Relaxed structures from a DFT study of the reaction 2 P (top layer) → P2(g) + a dimer vacancy (desorption of a group V dimer) at the two atoms of one dimer (bare P and bare P) on clean Ge(001)-2×1

They can include metastable forms and reference structures, such as a clean host or a free molecule. Learned potentials proposed many of the starting structures, and made any amorphous part.

A slab (Ge110H32P2), relaxed in r2SCAN+rVV10 with the first 64 atoms held:
144
Lattice="16.001 0 0 0 16.001 0 0 0 22.5" pbc="T T F"
H 2 0.829 6
H 6 0.829 6
H 10.001 0.829 6
H 14.001 0.829 6
H 2 3.171 6
H 6 3.171 6
H 10.001 3.171 6
H 14.001 3.171 6
H 2 4.829 6
H 6 4.829 6
H 10.001 4.829 6
H 14.001 4.829 6
H 2 7.171 6
H 6 7.171 6
H 10.001 7.171 6
H 14.001 7.171 6
H 2 8.83 6
H 6 8.83 6
H 10.001 8.83 6
H 14.001 8.83 6
H 2 11.172 6
H 6 11.172 6
H 10.001 11.172 6
H 14.001 11.172 6
H 2 12.83 6
H 6 12.83 6
H 10.001 12.83 6
H 14.001 12.83 6
H 2 15.172 6
H 6 15.172 6
H 10.001 15.172 6
H 14.001 15.172 6
Ge 2 2 7
Ge 6 2 7
Ge 10.001 2 7
Ge 14.001 2 7
Ge 2 6 7
Ge 6 6 7
Ge 10.001 6 7
Ge 14.001 6 7
Ge 2 10.001 7
Ge 6 10.001 7
Ge 10.001 10.001 7
Ge 14.001 10.001 7
Ge 2 14.001 7
Ge 6 14.001 7
Ge 10.001 14.001 7
Ge 14.001 14.001 7
Ge 0 2 8.414
Ge 4 2 8.414
Ge 8.001 2 8.414
Ge 12.001 2 8.414
Ge 0 6 8.414
Ge 4 6 8.414
Ge 8.001 6 8.414
Ge 12.001 6 8.414
Ge 0 10.001 8.414
Ge 4 10.001 8.414
Ge 8.001 10.001 8.414
Ge 12.001 10.001 8.414
Ge 0 14.001 8.414
Ge 4 14.001 8.414
Ge 8.001 14.001 8.414
Ge 12.001 14.001 8.414
Ge 4.019 0 9.83
Ge 7.944 0 9.828
Ge 12.012 -0.001 9.827
Ge 15.937 0 9.826
Ge 4.066 4.004 9.83
Ge 7.982 3.997 9.819
Ge 12.065 3.999 9.823
Ge 15.979 4.005 9.835
Ge 4.003 8 9.821
Ge 7.934 8 9.803
Ge 12.029 8 9.808
Ge 15.943 8.001 9.821
Ge 4.066 11.997 9.831
Ge 7.983 12.004 9.82
Ge 12.065 12.002 9.823
Ge 15.979 11.997 9.835
Ge 1.97 0.002 11.145
Ge 2.031 4.004 11.148
Ge 10.026 3.976 11.13
Ge 9.972 8 11.089
Ge 2.032 12.002 11.148
Ge 10.027 12.026 11.131
Ge 9.972 -0.001 11.157
Ge 1.966 8.001 11.152
Ge 5.981 0 11.34
Ge 13.968 0 11.334
Ge 6.042 4.004 11.344
Ge 5.97 8 11.305
Ge 13.98 8 11.322
Ge 6.042 11.995 11.344
Ge 14.016 4.016 11.353
Ge 14.016 11.984 11.354
Ge 10.036 6 12.444
Ge 10.035 10 12.443
Ge 2.002 2.002 12.534
Ge 10.007 1.997 12.544
Ge 2.001 6.001 12.544
Ge 2.002 10.004 12.54
Ge 2.003 14.003 12.537
Ge 10.007 14.004 12.549
Ge 6.012 2.003 12.806
Ge 14 2.003 12.798
Ge 6.005 6.031 12.793
Ge 13.977 6.031 12.818
Ge 6.004 9.968 12.794
Ge 13.977 9.968 12.82
Ge 6.012 13.996 12.805
Ge 14 13.997 12.797
Ge 8.174 6.141 14.039
Ge 8.174 9.861 14.038
Ge 0.09 1.87 14.129
Ge 8.106 1.889 14.146
Ge 3.915 2.128 14.129
Ge 11.917 2.155 14.141
Ge 3.919 5.874 14.143
Ge 11.819 6.028 14.085
Ge 0.082 6.134 14.141
Ge 0.084 9.862 14.14
Ge 11.818 9.973 14.085
Ge 3.917 10.123 14.141
Ge 11.919 13.845 14.144
Ge 3.918 13.868 14.132
Ge 0.089 14.127 14.13
Ge 8.103 14.112 14.149
Ge 11.025 -0.001 14.934
Ge 0.982 4.002 14.92
Ge 9.051 4.022 14.934
Ge 3.01 7.998 14.93
Ge 0.983 11.995 14.919
Ge 9.049 11.98 14.935
Ge 3.016 15.998 14.915
P 11.198 8.001 15.319
P 8.918 8.001 15.375
Ge 3.378 3.995 15.747
Ge 11.424 4.1 15.703
Ge 11.422 11.9 15.704
Ge 3.378 12 15.748
Ge 0.626 15.999 15.744
Ge 8.633 0.001 15.752
Ge 0.625 7.998 15.759

A slab (Ge110H32), relaxed in r2SCAN+rVV10 with the first 64 atoms held:
142
Lattice="16.001 0 0 0 16.001 0 0 0 22.5" pbc="T T F"
H 2 0.829 6
H 6 0.829 6
H 10.001 0.829 6
H 14.001 0.829 6
H 2 3.171 6
H 6 3.171 6
H 10.001 3.171 6
H 14.001 3.171 6
H 2 4.829 6
H 6 4.829 6
H 10.001 4.829 6
H 14.001 4.829 6
H 2 7.171 6
H 6 7.171 6
H 10.001 7.171 6
H 14.001 7.171 6
H 2 8.83 6
H 6 8.83 6
H 10.001 8.83 6
H 14.001 8.83 6
H 2 11.172 6
H 6 11.172 6
H 10.001 11.172 6
H 14.001 11.172 6
H 2 12.83 6
H 6 12.83 6
H 10.001 12.83 6
H 14.001 12.83 6
H 2 15.172 6
H 6 15.172 6
H 10.001 15.172 6
H 14.001 15.172 6
Ge 2 2 7
Ge 6 2 7
Ge 10.001 2 7
Ge 14.001 2 7
Ge 2 6 7
Ge 6 6 7
Ge 10.001 6 7
Ge 14.001 6 7
Ge 2 10.001 7
Ge 6 10.001 7
Ge 10.001 10.001 7
Ge 14.001 10.001 7
Ge 2 14.001 7
Ge 6 14.001 7
Ge 10.001 14.001 7
Ge 14.001 14.001 7
Ge 0 2 8.414
Ge 4 2 8.414
Ge 8.001 2 8.414
Ge 12.001 2 8.414
Ge 0 6 8.414
Ge 4 6 8.414
Ge 8.001 6 8.414
Ge 12.001 6 8.414
Ge 0 10.001 8.414
Ge 4 10.001 8.414
Ge 8.001 10.001 8.414
Ge 12.001 10.001 8.414
Ge 0 14.001 8.414
Ge 4 14.001 8.414
Ge 8.001 14.001 8.414
Ge 12.001 14.001 8.414
Ge 4.066 0 9.83
Ge 7.983 0 9.84
Ge 12.039 0 9.848
Ge 15.971 0 9.837
Ge 4.022 4.006 9.831
Ge 7.938 4.014 9.834
Ge 11.992 4.016 9.845
Ge 15.934 4.005 9.824
Ge 0.037 8.001 9.793
Ge 4.055 8 9.79
Ge 7.991 8.001 9.813
Ge 12.127 8 9.78
Ge 4.021 11.995 9.831
Ge 7.938 11.987 9.835
Ge 11.993 11.985 9.845
Ge 15.934 11.996 9.824
Ge 10.095 8.001 11.039
Ge 2.026 0.001 11.143
Ge 1.966 3.998 11.139
Ge 2.054 8.001 11.14
Ge 1.966 12.002 11.14
Ge 10.01 0.002 11.203
Ge 9.948 4.047 11.198
Ge 9.949 11.955 11.199
Ge 5.983 4.019 11.348
Ge 13.956 4.004 11.331
Ge 5.993 8.001 11.27
Ge 14.101 8.001 11.259
Ge 5.984 11.984 11.349
Ge 13.956 11.998 11.332
Ge 6.034 0.002 11.352
Ge 14.003 0 11.358
Ge 1.995 2.001 12.533
Ge 2.01 5.998 12.524
Ge 2.007 10.002 12.526
Ge 1.994 14.001 12.53
Ge 9.981 2.04 12.584
Ge 9.971 6.127 12.574
Ge 9.969 9.873 12.575
Ge 9.977 13.962 12.585
Ge 14.024 6.047 12.748
Ge 14.02 9.954 12.748
Ge 6.012 2.02 12.809
Ge 13.978 2.022 12.816
Ge 6.031 6.058 12.776
Ge 6.027 9.945 12.776
Ge 6.009 13.985 12.809
Ge 13.976 13.98 12.817
Ge 3.911 1.878 14.123
Ge 0.081 2.137 14.128
Ge 0.09 5.879 14.107
Ge 3.934 6.143 14.105
Ge 8.078 6.465 14.137
Ge 11.958 6.501 14.06
Ge 8.076 9.529 14.137
Ge 11.956 9.5 14.062
Ge 3.933 9.859 14.106
Ge 0.086 10.121 14.109
Ge 0.081 13.864 14.127
Ge 3.908 14.125 14.121
Ge 11.881 2.006 14.162
Ge 8.078 2.247 14.182
Ge 8.074 13.76 14.182
Ge 11.878 14.003 14.162
Ge 0.976 0 14.905
Ge 8.974 0.003 14.915
Ge 3.027 4.018 14.9
Ge 10.993 4.336 14.885
Ge 1.003 8.001 14.895
Ge 10.993 11.67 14.883
Ge 3.026 11.984 14.898
Ge 3.368 0.001 15.729
Ge 11.348 0.003 15.731
Ge 0.633 4.016 15.728
Ge 8.614 4.37 15.695
Ge 3.383 8.001 15.724
Ge 8.614 11.631 15.682
Ge 0.632 11.985 15.728

A slab (Ge110H32), relaxed in r2SCAN+rVV10 with the first 64 atoms held:
142
Lattice="16.001 0 0 0 16.001 0 0 0 22.5" pbc="T T F"
H 2 0.829 6
H 6 0.829 6
H 10.001 0.829 6
H 14.001 0.829 6
H 2 3.171 6
H 6 3.171 6
H 10.001 3.171 6
H 14.001 3.171 6
H 2 4.829 6
H 6 4.829 6
H 10.001 4.829 6
H 14.001 4.829 6
H 2 7.171 6
H 6 7.171 6
H 10.001 7.171 6
H 14.001 7.171 6
H 2 8.83 6
H 6 8.83 6
H 10.001 8.83 6
H 14.001 8.83 6
H 2 11.172 6
H 6 11.172 6
H 10.001 11.172 6
H 14.001 11.172 6
H 2 12.83 6
H 6 12.83 6
H 10.001 12.83 6
H 14.001 12.83 6
H 2 15.172 6
H 6 15.172 6
H 10.001 15.172 6
H 14.001 15.172 6
Ge 2 2 7
Ge 6 2 7
Ge 10.001 2 7
Ge 14.001 2 7
Ge 2 6 7
Ge 6 6 7
Ge 10.001 6 7
Ge 14.001 6 7
Ge 2 10.001 7
Ge 6 10.001 7
Ge 10.001 10.001 7
Ge 14.001 10.001 7
Ge 2 14.001 7
Ge 6 14.001 7
Ge 10.001 14.001 7
Ge 14.001 14.001 7
Ge 0 2 8.414
Ge 4 2 8.414
Ge 8.001 2 8.414
Ge 12.001 2 8.414
Ge 0 6 8.414
Ge 4 6 8.414
Ge 8.001 6 8.414
Ge 12.001 6 8.414
Ge 0 10.001 8.414
Ge 4 10.001 8.414
Ge 8.001 10.001 8.414
Ge 12.001 10.001 8.414
Ge 0 14.001 8.414
Ge 4 14.001 8.414
Ge 8.001 14.001 8.414
Ge 12.001 14.001 8.414
Ge 4.03 -0.001 9.837
Ge 7.962 0 9.848
Ge 12.018 0 9.84
Ge 15.936 0 9.83
Ge 4.068 4.005 9.825
Ge 8.008 4.016 9.845
Ge 12.063 4.014 9.835
Ge 15.981 4.006 9.831
Ge 3.963 8 9.793
Ge 7.875 8.001 9.78
Ge 12.01 8 9.813
Ge 15.947 8 9.79
Ge 4.067 11.996 9.824
Ge 8.009 11.985 9.845
Ge 12.063 11.987 9.834
Ge 15.979 11.995 9.831
Ge 9.906 8.001 11.039
Ge 1.974 0 11.143
Ge 2.033 4 11.14
Ge 1.946 8 11.14
Ge 2.034 12.003 11.139
Ge 9.991 -0.001 11.203
Ge 10.052 4.046 11.198
Ge 10.054 11.955 11.199
Ge 6.045 4.003 11.333
Ge 14.017 4.016 11.349
Ge 5.9 8 11.259
Ge 14.008 7.999 11.27
Ge 6.045 11.997 11.331
Ge 14.018 11.981 11.348
Ge 5.998 -0.001 11.358
Ge 13.968 15.999 11.353
Ge 2.006 2.001 12.53
Ge 1.993 5.998 12.527
Ge 1.99 10.003 12.523
Ge 2.005 14.001 12.532
Ge 10.023 2.04 12.585
Ge 10.033 6.129 12.573
Ge 10.03 9.875 12.576
Ge 10.02 13.961 12.585
Ge 5.98 6.047 12.748
Ge 5.977 9.954 12.748
Ge 6.025 2.02 12.817
Ge 13.992 2.016 12.809
Ge 13.975 6.055 12.775
Ge 13.97 9.942 12.775
Ge 6.024 13.978 12.816
Ge 13.99 13.981 12.809
Ge 0.092 1.876 14.121
Ge 3.919 2.136 14.127
Ge 3.913 5.88 14.109
Ge 0.067 6.141 14.107
Ge 8.047 6.499 14.06
Ge 11.926 6.47 14.136
Ge 8.042 9.497 14.061
Ge 11.923 9.533 14.138
Ge 0.066 9.857 14.105
Ge 3.91 10.121 14.107
Ge 3.919 13.863 14.128
Ge 0.089 14.122 14.122
Ge 8.122 1.995 14.163
Ge 11.926 2.241 14.181
Ge 11.924 13.753 14.182
Ge 8.121 13.992 14.162
Ge 3.024 -0.001 14.906
Ge 0.975 4.016 14.9
Ge 9.009 4.328 14.884
Ge 2.997 8 14.895
Ge 9.008 11.662 14.885
Ge 0.973 11.982 14.899
Ge 11.027 15.997 14.914
Ge 3.369 4.014 15.728
Ge 11.388 4.369 15.681
Ge 0.617 8 15.724
Ge 11.389 11.629 15.695
Ge 3.367 11.984 15.727
Ge 0.632 15.999 15.729
Ge 8.653 15.995 15.732
